Relaxed structures from a DFT study of interstitial H near the interface of SiO2 on Si(110)

They can include metastable forms and reference structures, such as a clean host or a free molecule. Learned potentials proposed many of the starting structures, and made any amorphous part.

A periodic cell (H7O73Si152, charge +1), relaxed in r2SCAN:
232
Lattice="10.8886 0 0 0 11.5491 0 -0.1241 0.8352 31.0585" pbc="T T T"
Si 1.529 4.1 0.526
Si 1.505 0.318 0.599
Si 7.929 2.159 0.616
Si 7.963 6.082 0.634
Si 2.871 6.049 0.671
Si 1.441 7.9 0.663
Si 2.728 9.87 0.69
Si 6.634 0.208 0.826
Si 2.911 2.201 0.756
Si 6.676 4.133 0.838
Si 8.076 9.927 0.798
Si 6.694 8.037 0.852
Si 9.508 2.2 2.421
Si 0.033 4.115 2.424
Si 9.525 6.04 2.441
Si 0.017 0.298 2.48
Si -0.001 7.958 2.543
Si 9.549 9.909 2.612
Si 4.075 6.042 2.689
Si 3.996 9.884 2.68
Si 5.348 0.249 2.754
Si 4.056 2.207 2.779
Si 5.402 4.119 2.772
Si 5.385 7.995 2.767
Si 8.186 2.195 4.435
Si 8.19 6.041 4.443
Si 1.298 0.282 4.492
Si 1.291 4.126 4.461
Si 2.656 6.043 4.544
Si 1.302 7.963 4.52
Si 8.183 9.899 4.543
Si 6.82 0.27 4.564
Si 2.639 2.205 4.606
Si 6.839 4.12 4.585
Si 6.832 7.97 4.587
Si 2.638 9.897 4.566
Si 10.857 0.274 6.438
Si 9.502 2.194 6.402
Si 10.849 4.125 6.41
Si 4.06 6.041 6.444
Si 9.497 6.049 6.412
Si 5.426 0.276 6.464
Si 4.059 2.202 6.481
Si 5.434 4.121 6.475
Si 5.426 7.969 6.476
Si 10.854 7.966 6.457
Si 4.058 9.897 6.455
Si 9.51 9.897 6.475
Si 8.136 2.199 8.335
Si 1.337 4.121 8.338
Si 8.13 6.051 8.342
Si 1.346 0.27 8.359
Si 6.774 0.273 8.389
Si 2.7 2.199 8.394
Si 6.778 4.122 8.398
Si 2.705 6.044 8.368
Si 1.344 7.966 8.372
Si 6.774 7.976 8.402
Si 2.703 9.891 8.385
Si 8.135 9.898 8.383
Si 4.05 2.196 10.319
Si 9.513 2.188 10.254
Si -0.036 4.133 10.261
Si 5.417 4.121 10.317
Si 4.076 6.058 10.284
Si 9.499 6.059 10.26
Si -0.015 7.973 10.302
Si 5.428 7.98 10.331
Si 4.046 9.887 10.324
Si 9.506 9.889 10.295
Si -0.022 11.811 10.283
Si 5.398 11.81 10.299
Si 8.084 2.171 12.13
Si 1.386 4.16 12.145
Si 2.684 2.192 12.238
Si 6.772 4.128 12.241
Si 8.143 6.048 12.184
Si 2.735 6.088 12.207
Si 1.333 7.983 12.245
Si 8.156 9.882 12.222
Si 1.322 11.815 12.22
Si 6.752 11.773 12.214
Si 6.778 7.976 12.268
Si 2.699 9.902 12.265
Si 9.279 1.858 14.099
Si 4.069 2.179 14.13
H 10.298 3.071 14.133
Si 0.202 4.438 14.134
Si 4.089 6.075 14.134
Si 9.459 6.114 14.128
Si 5.409 11.811 14.148
Si 5.404 4.112 14.159
Si -0.002 7.98 14.198
Si 5.423 7.998 14.212
Si 9.473 9.85 14.175
Si 4.026 9.897 14.226
Si -0.001 11.727 14.17
Si 1.522 4.133 16.031
Si 8.066 6.043 16.015
Si 2.78 2.154 16.075
Si 8.152 2.172 16.096
Si 6.762 4.094 16.073
Si 2.753 6.107 16.052
Si 8.074 9.889 16.075
Si 1.314 11.849 16.131
Si 6.743 11.815 16.081
Si 1.296 7.976 16.182
Si 6.695 7.979 16.206
Si 2.672 9.902 16.192
Si 9.497 5.948 17.833
Si 0.165 4.203 17.887
Si 4.109 2.175 18.038
Si 9.641 2.322 17.954
Si 5.445 4.106 18.046
Si 4.036 5.993 18.006
Si 10.683 7.963 18.037
Si 9.411 9.954 17.981
Si 5.438 11.784 18.038
Si -0.055 11.81 18.069
Si 5.292 7.939 18.188
Si 3.978 9.961 18.193
O 8.582 2.772 19.134
O 8.573 5.522 19.136
H 3.187 2.186 19.213
O 0.982 4.332 19.324
O 3.059 5.954 19.322
O 6.436 11.713 19.341
O 6.365 4.128 19.419
O 8.525 10.082 19.366
O 0.86 11.6 19.417
O 6.112 7.673 19.605
O 3.11 10.258 19.569
Si 7.952 4.146 19.736
Si 1.89 5.328 20.241
Si 0.265 7.918 20.333
Si 7.431 10.848 20.279
Si 1.757 10.654 20.39
O 1.014 6.557 20.819
O 1.034 9.268 20.791
H 9.816 7.937 20.95
Si 6.112 8.183 21.14
O 6.649 9.71 21.115
O 8.315 4.128 21.279
O 8.101 11.892 21.308
O 2.512 4.507 21.465
O 4.624 8.209 21.789
O 1.962 11.468 21.751
O 6.992 7.201 22.096
O 3.118 2.099 22.375
O 4.967 3.986 22.364
Si 3.374 3.688 22.536
Si 8.75 4.607 22.745
Si 7.718 0.84 22.805
O 6.628 2.023 22.791
O 9.203 6.17 22.806
Si 2.103 0.985 22.961
O 9.992 3.727 23.252
Si 8.111 7.274 23.288
O 0.731 1.701 23.432
Si 6.099 3.421 23.395
Si 4.444 8.335 23.4
O 8.421 8.869 23.447
O 9.056 1.281 23.564
O 7.386 4.383 23.608
O 7.031 11.17 23.578
O 3.201 9.277 23.764
Si 10.232 2.296 23.978
O 4.128 6.859 24.005
O 5.823 8.929 24.024
O 2.948 4.056 24.061
Si 7.232 9.714 24.204
O 2.702 11.774 24.26
O 0.783 10.089 24.601
H 0.345 9.239 24.678
O 5.355 3.276 24.835
O 7.833 6.849 24.845
Si 2.382 10.263 24.76
Si 3.906 3.799 25.356
Si 3.619 6.697 25.541
O 10.143 2.535 25.583
O 2.016 6.962 25.632
O 7.593 9.917 25.764
O 10.299 7.166 25.91
O 9.09 4.885 26.125
O 4.011 5.233 26.109
Si 8.823 6.48 26.08
H 6.704 0.713 26.286
O 3.266 2.678 26.308
O 2.85 10.009 26.294
O 4.382 7.85 26.367
Si 9.472 3.439 26.746
Si 0.817 7.027 26.713
Si 6.773 10.891 26.787
O 5.298 10.295 26.956
Si 4.072 9.279 27.064
O 8.129 2.8 27.399
O 8.147 7.04 27.431
O 1.371 1.295 27.57
Si 2.649 2.266 27.73
O 0.888 5.736 27.653
O 1.025 8.287 27.689
O 10.475 3.575 28.013
O 7.474 10.856 28.244
O 9.861 12.016 28.342
O 2.178 3.611 28.509
O 9.689 9.412 28.493
O 3.736 1.465 28.627
Si 0.801 4.453 28.606
O 3.858 8.899 28.626
O 7.372 4.951 28.708
Si 0.538 12.113 28.742
O 5.926 2.831 28.845
Si 7.447 3.352 28.763
Si 7.419 6.55 28.78
O 5.912 7.145 28.86
Si 0.362 9.169 28.851
O 1.113 10.605 28.922
Si 8.934 10.793 28.882
Si 4.761 7.994 29.626
Si 4.806 2.044 29.688
O 8.3 2.908 30.084
O 8.298 6.98 30.087
O 0.668 1.328 30.17
O 0.563 4.875 30.151
O 0.474 8.498 30.316
O 3.765 6.992 30.425
O 5.531 0.88 30.546
O 8.865 10.874 30.491
O 5.512 8.995 30.647
H 3.549 10.704 30.611
O 4.016 3.027 30.705
H 5.586 5.032 30.771

A periodic cell (H7O73Si152, charge +1), relaxed in r2SCAN:
232
Lattice="10.8886 0 0 0 11.5491 0 -0.1241 0.8352 31.0585" pbc="T T T"
Si 1.534 4.099 0.527
Si 1.51 0.317 0.599
Si 7.932 2.158 0.615
Si 7.967 6.081 0.633
Si 2.875 6.049 0.672
Si 1.446 7.9 0.663
Si 2.733 9.869 0.691
Si 6.637 0.208 0.826
Si 2.914 2.201 0.758
Si 6.679 4.133 0.839
Si 8.08 9.926 0.799
Si 6.698 8.036 0.852
Si 9.514 2.2 2.414
Si 0.038 4.116 2.424
Si 9.53 6.04 2.44
Si 0.022 0.298 2.48
Si 0.003 7.958 2.543
Si 9.553 9.909 2.612
Si 4.08 6.043 2.69
Si 4.001 9.883 2.68
Si 5.353 0.248 2.755
Si 4.061 2.206 2.781
Si 5.407 4.119 2.773
Si 5.391 7.995 2.768
Si 8.191 2.195 4.424
Si 8.197 6.042 4.445
Si 1.303 0.281 4.492
Si 1.297 4.127 4.461
Si 2.661 6.044 4.546
Si 1.306 7.964 4.521
Si 8.19 9.9 4.545
Si 6.827 0.27 4.565
Si 2.644 2.205 4.608
Si 6.845 4.12 4.585
Si 6.839 7.97 4.588
Si 2.643 9.896 4.566
Si -0.026 0.273 6.438
Si 9.51 2.195 6.384
Si 10.857 4.126 6.41
Si 4.067 6.044 6.445
Si 9.505 6.05 6.415
Si 5.43 0.275 6.465
Si 4.066 2.202 6.481
Si 5.438 4.123 6.476
Si -0.026 7.967 6.461
Si 5.434 7.969 6.477
Si 4.065 9.896 6.454
Si 9.515 9.896 6.478
Si 8.134 2.198 8.302
Si 1.349 4.126 8.336
Si 8.138 6.051 8.344
Si 1.357 0.27 8.358
Si 6.778 0.271 8.39
Si 2.709 2.2 8.396
Si 6.782 4.125 8.398
Si 2.716 6.046 8.372
Si 1.354 7.969 8.378
Si 6.776 7.972 8.408
Si 2.717 9.894 8.389
Si 8.138 9.895 8.386
Si 9.527 2.195 10.194
Si 4.061 2.198 10.322
Si -0.019 4.134 10.257
Si 5.423 4.122 10.324
Si 4.066 6.05 10.304
Si 9.506 6.055 10.263
Si -0.009 7.971 10.306
Si 5.426 7.974 10.339
Si 4.063 9.894 10.329
Si 9.514 9.89 10.296
Si -0.014 11.812 10.278
Si 5.421 11.821 10.317
Si 8.141 2.194 12.088
Si 2.686 2.198 12.232
Si 1.344 4.137 12.186
Si 6.796 4.131 12.239
Si 2.707 6.06 12.224
Si 8.149 6.059 12.191
Si 8.162 9.889 12.222
Si 1.344 11.809 12.214
Si 6.796 11.803 12.23
Si 1.329 7.974 12.257
Si 6.781 7.983 12.271
Si 2.707 9.888 12.264
Si 9.725 2.188 13.814
Si 4.061 2.182 14.137
Si 0.009 4.18 14.137
Si 4.083 6.068 14.138
Si 9.475 6.071 14.124
Si 5.412 11.825 14.144
Si 5.408 4.105 14.156
Si -0.022 7.974 14.204
Si 5.42 7.993 14.212
Si 4.035 9.9 14.225
Si 9.477 9.879 14.173
Si 0.016 11.758 14.172
H 8.46 2.135 14.793
Si 1.469 4.106 15.984
Si 2.722 6.069 16.043
Si 8.07 6.054 16.009
Si 2.775 2.163 16.089
Si 6.702 4.149 16.119
Si 8.076 9.899 16.074
Si 1.331 11.847 16.133
Si 6.695 11.79 16.112
Si 1.293 7.964 16.175
Si 6.694 7.986 16.205
Si 2.673 9.89 16.191
Si 8.005 2.194 16.296
Si 9.49 5.949 17.833
Si 0.178 4.218 17.881
Si 9.676 2.331 17.983
Si 3.994 6.006 18.014
Si 10.685 7.961 18.037
Si 9.407 9.951 17.98
Si 4.088 2.177 18.062
Si 5.4 4.125 18.099
Si -0.049 11.799 18.068
Si 5.399 11.775 18.074
Si 5.286 7.933 18.183
Si 3.958 9.943 18.206
O 8.556 2.766 19.12
O 8.563 5.519 19.133
H 3.153 2.178 19.226
O 0.997 4.345 19.317
O 3.024 6.024 19.338
O 6.353 4.136 19.449
O 8.516 10.084 19.361
O 0.856 11.593 19.422
O 6.419 11.708 19.359
O 6.099 7.662 19.604
O 3.079 10.211 19.581
Si 7.945 4.147 19.741
Si 1.876 5.352 20.251
Si 0.231 7.917 20.341
Si 7.426 10.841 20.284
Si 1.736 10.638 20.402
O 0.971 6.554 20.841
O 0.988 9.269 20.816
H 9.771 7.933 20.932
Si 6.106 8.172 21.139
O 6.651 9.697 21.117
O 8.344 4.113 21.274
O 8.101 11.885 21.31
O 2.515 4.525 21.463
O 4.619 8.206 21.79
O 1.959 11.461 21.755
O 6.985 7.19 22.096
O 3.101 2.106 22.363
O 4.963 3.982 22.359
Si 3.368 3.692 22.532
Si 8.756 4.602 22.744
Si 7.715 0.837 22.806
O 6.622 2.018 22.783
O 9.201 6.167 22.802
Si 2.099 0.984 22.959
O 9.996 3.728 23.263
Si 8.106 7.268 23.287
O 0.726 1.693 23.435
Si 6.096 3.417 23.388
Si 4.441 8.334 23.402
O 8.416 8.863 23.443
O 9.049 1.286 23.565
O 7.383 4.379 23.593
O 7.029 11.167 23.578
O 3.198 9.278 23.766
Si 10.231 2.293 23.983
O 4.125 6.857 24.005
O 5.82 8.926 24.025
O 2.946 4.053 24.06
Si 7.23 9.71 24.203
O 2.709 11.779 24.256
O 0.785 10.101 24.605
H 0.343 9.253 24.686
O 5.354 3.274 24.83
O 7.832 6.842 24.843
Si 2.385 10.268 24.762
Si 3.906 3.797 25.353
Si 3.618 6.695 25.542
O 10.143 2.528 25.588
O 2.014 6.956 25.632
O 7.596 9.913 25.762
O 10.298 7.164 25.908
O 9.091 4.881 26.124
O 4.013 5.23 26.107
Si 8.823 6.476 26.079
H 6.709 0.71 26.285
O 3.269 2.675 26.307
O 2.854 10.013 26.294
O 4.378 7.848 26.368
Si 9.472 3.436 26.749
Si 0.816 7.026 26.712
Si 6.777 10.887 26.787
O 5.302 10.291 26.953
Si 4.073 9.279 27.065
O 8.128 2.799 27.398
O 8.148 7.038 27.43
O 1.372 1.295 27.568
Si 2.65 2.265 27.729
O 0.883 5.736 27.655
O 1.027 8.288 27.686
O 10.474 3.574 28.016
O 7.478 10.852 28.243
O 9.864 12.015 28.343
O 2.18 3.612 28.505
O 9.693 9.411 28.494
O 3.736 1.464 28.628
Si 0.801 4.452 28.607
O 3.861 8.9 28.627
O 7.371 4.95 28.706
Si 0.541 12.112 28.742
O 5.925 2.83 28.842
Si 7.446 3.351 28.762
Si 7.42 6.548 28.779
O 5.914 7.146 28.858
Si 0.366 9.168 28.85
O 1.117 10.604 28.92
Si 8.937 10.791 28.882
Si 4.764 7.995 29.627
Si 4.807 2.044 29.689
O 8.299 2.907 30.081
O 8.3 6.978 30.086
O 0.673 1.326 30.169
O 0.567 4.873 30.153
O 0.481 8.496 30.315
O 3.768 6.992 30.425
O 5.533 0.881 30.546
O 8.868 10.873 30.492
O 5.516 8.995 30.648
H 3.553 10.703 30.61
O 4.017 3.027 30.704
H 5.59 5.032 30.772

A periodic cell (H7O73Si152, charge +1), relaxed in r2SCAN:
232
Lattice="10.8886 0 0 0 11.5491 0 -0.1241 0.8352 31.0585" pbc="T T T"
Si 1.524 4.101 0.524
Si 1.507 0.325 0.593
Si 7.931 2.166 0.608
Si 7.965 6.089 0.632
Si 2.867 6.05 0.669
Si 1.443 7.906 0.657
Si 2.73 9.877 0.684
Si 6.635 0.217 0.819
Si 2.912 2.208 0.753
Si 6.678 4.141 0.833
Si 8.076 9.935 0.795
Si 6.696 8.043 0.851
Si 9.508 2.207 2.415
Si 0.034 4.122 2.422
Si 9.528 6.048 2.437
Si 0.019 0.306 2.472
Si 0.001 7.967 2.537
Si 9.55 9.917 2.607
Si 5.351 0.257 2.749
Si 4.075 6.048 2.686
Si 3.998 9.892 2.674
Si 4.059 2.214 2.773
Si 5.404 4.127 2.766
Si 5.386 8.002 2.764
Si 8.189 2.203 4.43
Si 8.194 6.05 4.44
Si 1.3 0.29 4.482
Si 1.294 4.134 4.458
Si 2.658 6.051 4.542
Si 1.305 7.973 4.514
Si 8.186 9.907 4.54
Si 6.824 0.278 4.559
Si 2.641 2.213 4.599
Si 6.842 4.129 4.579
Si 6.835 7.978 4.584
Si 2.642 9.906 4.56
Si 10.858 0.283 6.426
Si 9.504 2.204 6.398
Si 10.853 4.134 6.407
Si 4.064 6.051 6.441
Si 9.503 6.059 6.409
Si 4.064 9.906 6.448
Si 5.43 0.285 6.46
Si 4.065 2.212 6.471
Si 5.438 4.132 6.469
Si 5.43 7.977 6.473
Si 10.86 7.976 6.452
Si 9.512 9.905 6.472
Si 1.353 0.282 8.34
Si 8.139 2.208 8.333
Si 1.342 4.133 8.335
Si 8.138 6.06 8.339
Si 6.779 0.282 8.384
Si 2.706 2.211 8.382
Si 6.783 4.133 8.389
Si 2.71 6.054 8.366
Si 1.353 7.979 8.367
Si 6.776 7.98 8.402
Si 2.712 9.905 8.379
Si 8.136 9.905 8.382
Si -0.023 0.281 10.253
Si 5.42 0.282 10.305
Si 4.064 2.211 10.301
Si 9.507 2.208 10.255
Si -0.024 4.137 10.259
Si 5.424 4.135 10.31
Si 4.064 6.058 10.295
Si 9.509 6.065 10.257
Si -0.01 7.982 10.293
Si 5.424 7.982 10.331
Si 4.065 9.904 10.315
Si 9.513 9.901 10.291
Si 2.688 2.215 12.206
Si 8.144 2.205 12.184
Si 1.332 4.143 12.19
Si 6.798 4.143 12.219
Si 2.704 6.061 12.212
Si 8.155 6.067 12.184
Si 1.338 7.982 12.238
Si 2.703 9.902 12.243
Si 8.158 9.904 12.218
Si 1.348 11.825 12.167
Si 6.793 11.821 12.214
Si 6.787 7.99 12.26
Si 4.105 2.212 14.081
Si 9.517 2.213 14.095
Si -0.027 4.137 14.114
Si 5.437 4.141 14.141
Si 4.076 6.076 14.126
Si 9.493 6.068 14.113
Si -0.042 11.824 14.067
Si 5.43 11.833 14.134
Si -0.023 7.98 14.172
Si 5.424 7.994 14.201
Si 4.052 9.912 14.19
Si 9.496 9.888 14.159
Si 1.538 11.851 15.797
Si 2.837 2.237 16.04
Si 8.2 2.199 16.032
Si 1.428 4.115 15.966
Si 2.699 6.072 16.021
Si 8.077 6.061 15.989
Si 8.075 9.913 16.049
Si 6.779 4.107 16.076
Si 1.28 7.968 16.144
Si 6.773 11.857 16.061
Si 6.699 7.993 16.197
Si 2.708 9.853 16.171
H 0.532 0.571 17.027
Si 9.49 5.955 17.823
Si 0.167 4.196 17.897
Si 4.124 2.198 18.028
Si 9.541 2.402 17.989
Si 5.426 4.155 18.027
Si 3.993 6.014 17.965
Si 10.711 7.951 18.036
Si 9.353 9.878 17.995
Si 5.454 11.811 18.009
Si 5.276 7.949 18.173
Si 3.988 9.992 18.179
Si 10.575 11.833 18.364
O 8.459 2.855 19.131
O 8.556 5.592 19.139
H 3.173 2.192 19.18
O 0.996 4.329 19.324
O 3.051 5.98 19.311
O 6.433 11.715 19.329
O 6.297 4.259 19.432
O 8.449 9.995 19.375
O 3.087 10.316 19.534
O 0.808 11.617 19.501
O 6.066 7.67 19.606
Si 7.882 4.246 19.746
Si 1.902 5.33 20.237
Si 0.28 7.912 20.338
Si 7.385 10.821 20.28
Si 1.769 10.652 20.423
O 1.016 6.547 20.829
O 1.062 9.257 20.8
H 9.831 7.949 20.951
Si 6.068 8.174 21.143
O 6.575 9.714 21.125
O 8.264 4.197 21.282
O 8.099 11.858 21.289
O 2.537 4.507 21.452
O 4.583 8.195 21.797
O 1.989 11.463 21.778
O 6.968 7.207 22.096
O 3.137 2.103 22.379
O 4.986 3.993 22.365
Si 3.393 3.694 22.533
Si 8.741 4.628 22.749
Si 7.727 0.837 22.785
O 6.652 2.034 22.765
O 9.192 6.19 22.817
Si 2.12 0.998 22.977
O 9.987 3.73 23.211
Si 8.09 7.289 23.29
O 0.745 1.721 23.426
Si 6.112 3.418 23.396
Si 4.418 8.34 23.409
O 8.395 8.886 23.436
O 9.078 1.274 23.522
O 7.395 4.38 23.635
O 7.025 11.188 23.573
O 3.174 9.281 23.775
Si 10.234 2.307 23.954
O 4.119 6.863 24.015
O 5.798 8.95 24.016
O 2.96 4.064 24.055
Si 7.21 9.729 24.199
O 2.708 11.786 24.279
O 0.771 10.122 24.618
H 0.315 9.287 24.745
O 5.357 3.257 24.829
O 7.818 6.869 24.847
Si 2.372 10.276 24.778
Si 3.914 3.797 25.352
O 10.124 2.551 25.555
Si 3.617 6.693 25.552
O 2.012 6.945 25.642
O 7.576 9.928 25.758
O 10.294 7.18 25.903
O 9.087 4.901 26.114
O 4.026 5.229 26.108
Si 8.816 6.495 26.077
H 6.685 0.721 26.29
O 3.263 2.678 26.299
O 2.844 10.013 26.306
O 4.374 7.852 26.374
Si 9.463 3.451 26.731
Si 0.807 7.033 26.715
Si 6.761 10.898 26.791
O 5.29 10.295 26.965
Si 4.064 9.28 27.075
O 8.121 2.812 27.385
O 8.145 7.054 27.43
O 1.367 1.302 27.561
Si 2.644 2.273 27.724
O 0.86 5.751 27.667
O 1.022 8.301 27.678
O 10.472 3.575 27.994
O 7.473 10.863 28.241
O 9.858 12.024 28.337
O 2.173 3.624 28.492
O 9.688 9.421 28.487
O 3.732 1.476 28.622
Si 0.789 4.454 28.604
O 3.849 8.898 28.635
O 7.373 4.96 28.696
Si 0.536 12.122 28.737
O 5.922 2.841 28.833
Si 7.444 3.361 28.753
Si 7.417 6.558 28.778
Si 0.361 9.178 28.846
O 5.91 7.151 28.857
O 1.111 10.614 28.915
Si 8.933 10.801 28.879
Si 4.76 7.994 29.631
Si 4.804 2.056 29.682
O 8.296 2.915 30.072
O 8.298 6.987 30.083
O 0.67 1.338 30.162
O 0.552 4.863 30.151
O 0.477 8.504 30.308
O 3.767 6.988 30.426
O 5.531 0.893 30.538
O 8.866 10.88 30.488
O 5.511 8.998 30.647
H 3.549 10.712 30.603
O 4.012 3.04 30.695
H 5.592 5.04 30.763

A periodic cell (H7O73Si152, charge +1), relaxed in r2SCAN:
232
Lattice="10.8886 0 0 0 11.5491 0 -0.1241 0.8352 31.0585" pbc="T T T"
Si 1.525 4.095 0.526
Si 1.502 0.315 0.599
Si 7.925 2.157 0.616
Si 7.96 6.08 0.632
Si 2.867 6.045 0.67
Si 1.438 7.897 0.661
Si 2.724 9.867 0.691
Si 6.63 0.206 0.823
Si 2.907 2.198 0.757
Si 6.672 4.131 0.837
Si 6.69 8.034 0.85
Si 8.072 9.924 0.797
Si 9.503 2.198 2.421
Si 0.029 4.113 2.424
Si 9.521 6.038 2.44
Si 0.013 0.296 2.479
Si -0.005 7.956 2.54
Si 9.544 9.907 2.61
Si 4.071 6.04 2.689
Si 3.992 9.882 2.68
Si 5.345 0.247 2.752
Si 4.052 2.204 2.779
Si 5.399 4.117 2.77
Si 5.381 7.993 2.765
Si 8.183 2.193 4.437
Si 8.186 6.04 4.445
Si 1.292 0.28 4.493
Si 1.286 4.124 4.462
Si 2.651 6.041 4.545
Si 1.297 7.962 4.519
Si 8.179 9.898 4.543
Si 6.816 0.268 4.563
Si 2.634 2.204 4.606
Si 6.835 4.119 4.584
Si 6.828 7.969 4.587
Si 2.633 9.896 4.566
Si 10.851 0.273 6.441
Si 9.496 2.194 6.407
Si 10.845 4.124 6.412
Si 4.055 6.041 6.445
Si 9.493 6.048 6.415
Si 5.42 0.274 6.463
Si 4.054 2.201 6.48
Si 5.428 4.12 6.474
Si 5.42 7.968 6.476
Si 10.851 7.966 6.458
Si 4.052 9.896 6.455
Si 9.504 9.895 6.477
Si 8.129 2.196 8.34
Si 1.333 4.122 8.34
Si 8.124 6.049 8.345
Si 1.341 0.272 8.362
Si 6.768 0.272 8.386
Si 2.697 2.199 8.395
Si 6.771 4.121 8.395
Si 2.701 6.044 8.37
Si 1.342 7.968 8.374
Si 6.764 7.971 8.405
Si 2.702 9.895 8.389
Si 8.125 9.895 8.386
Si 4.049 2.197 10.32
Si 9.498 2.194 10.263
Si -0.037 4.126 10.262
Si 5.411 4.121 10.316
Si 4.053 6.046 10.3
Si 9.493 6.051 10.263
Si -0.027 7.97 10.298
Si 5.412 7.973 10.335
Si 4.051 9.895 10.327
Si 9.505 9.894 10.293
Si -0.029 11.819 10.285
Si 5.41 11.821 10.309
Si 2.667 2.194 12.226
Si 8.139 2.195 12.193
Si 1.318 4.128 12.193
Si 6.782 4.123 12.227
Si 2.686 6.051 12.213
Si 8.138 6.053 12.194
Si 1.322 7.972 12.24
Si 8.157 9.897 12.221
Si 1.319 11.812 12.223
Si 6.784 11.81 12.216
Si 6.785 7.988 12.255
Si 2.682 9.893 12.253
Si 4.05 2.176 14.124
Si 9.519 2.184 14.106
Si -0.035 4.129 14.124
Si 5.392 4.11 14.132
Si 4.093 6.081 14.101
Si 9.493 6.063 14.115
Si 5.39 11.806 14.113
Si -0.021 7.974 14.186
Si 5.42 8.003 14.186
Si 4.016 9.894 14.204
Si 9.491 9.883 14.163
Si -0.031 11.805 14.159
Si 1.536 4.149 15.892
Si 8.101 2.171 15.974
Si 8.047 6.046 15.967
Si 2.772 6.109 16.021
Si 8.071 9.888 16.046
Si 6.722 11.803 16.034
Si 2.772 2.16 16.09
Si 6.738 4.102 16.054
Si 1.314 11.846 16.1
Si 1.307 7.974 16.15
Si 6.686 7.985 16.181
Si 2.679 9.904 16.184
H 10.696 2.951 17.634
Si 0.316 4.458 17.798
Si 9.44 5.976 17.807
Si 9.411 2.04 17.911
Si 4.114 2.171 18.04
Si 5.45 4.096 18.031
Si 4.051 5.993 17.99
Si 10.71 7.933 18.022
Si 9.387 9.883 17.966
Si -0.045 11.697 18.04
Si 5.45 11.783 18.011
Si 5.3 7.942 18.169
Si 3.986 9.964 18.186
O 8.727 2.827 19.141
O 8.588 5.541 19.146
H 3.209 2.179 19.228
O 1.014 4.417 19.272
O 3.104 5.987 19.338
O 6.496 11.719 19.286
O 6.414 4.073 19.38
O 8.537 10.039 19.373
O 0.851 11.592 19.405
O 6.113 7.665 19.591
O 3.111 10.262 19.562
Si 7.984 4.157 19.733
Si 1.935 5.365 20.25
Si 0.269 7.913 20.331
Si 7.439 10.832 20.26
Si 1.758 10.653 20.382
O 1.048 6.575 20.84
O 1.024 9.272 20.775
H 9.819 7.915 20.943
Si 6.106 8.179 21.125
O 6.622 9.716 21.09
O 8.318 4.124 21.278
O 8.105 11.88 21.289
O 2.515 4.485 21.446
O 1.952 11.471 21.741
O 4.62 8.196 21.779
O 6.996 7.205 22.081
O 4.971 3.978 22.349
O 3.123 2.089 22.37
Si 3.38 3.676 22.529
Si 8.751 4.604 22.747
Si 7.724 0.831 22.788
O 6.637 2.019 22.77
O 9.2 6.167 22.797
Si 2.102 0.979 22.957
O 9.992 3.723 23.249
Si 8.109 7.274 23.281
O 0.736 1.703 23.431
Si 6.101 3.411 23.384
Si 4.441 8.328 23.392
O 8.419 8.87 23.436
O 9.063 1.273 23.543
O 7.383 4.378 23.602
O 7.03 11.166 23.56
O 3.197 9.27 23.753
Si 10.232 2.29 23.974
O 2.95 4.051 24.049
O 4.126 6.852 23.998
O 5.821 8.926 24.01
Si 7.229 9.713 24.194
O 2.702 11.764 24.25
O 0.781 10.084 24.592
H 0.331 9.247 24.721
O 5.351 3.26 24.819
O 7.834 6.847 24.836
Si 2.38 10.253 24.755
Si 3.906 3.79 25.347
Si 3.62 6.69 25.536
O 10.131 2.527 25.577
O 2.016 6.95 25.63
O 7.591 9.919 25.753
O 10.298 7.162 25.903
O 9.087 4.881 26.115
O 4.017 5.224 26.097
Si 8.821 6.477 26.075
H 6.699 0.711 26.28
O 3.262 2.671 26.297
O 2.85 9.998 26.286
O 4.384 7.843 26.358
Si 9.466 3.436 26.743
Si 0.815 7.023 26.71
Si 6.77 10.889 26.782
O 5.296 10.289 26.945
Si 4.072 9.271 27.06
O 8.123 2.798 27.396
O 8.144 7.037 27.425
O 1.368 1.292 27.564
Si 2.646 2.262 27.723
O 0.88 5.734 27.653
O 1.022 8.287 27.679
O 10.473 3.572 28.005
O 7.474 10.851 28.236
O 9.859 12.013 28.339
O 2.177 3.611 28.496
O 9.689 9.41 28.487
O 3.736 1.464 28.618
Si 0.797 4.448 28.604
O 3.857 8.891 28.619
O 7.373 4.949 28.699
Si 0.537 12.11 28.74
O 5.921 2.832 28.84
Si 7.443 3.35 28.762
Si 7.416 6.547 28.777
Si 0.362 9.167 28.846
O 5.908 7.141 28.853
O 1.113 10.603 28.913
Si 8.932 10.79 28.879
Si 4.759 7.988 29.624
Si 4.802 2.044 29.685
O 8.295 2.906 30.081
O 0.561 4.866 30.148
O 8.295 6.978 30.083
O 0.669 1.325 30.165
O 0.476 8.494 30.309
O 3.761 6.988 30.422
O 5.529 0.88 30.54
O 8.86 10.87 30.487
O 5.511 8.991 30.642
H 3.544 10.701 30.609
O 4.007 3.024 30.699
H 5.586 5.028 30.766
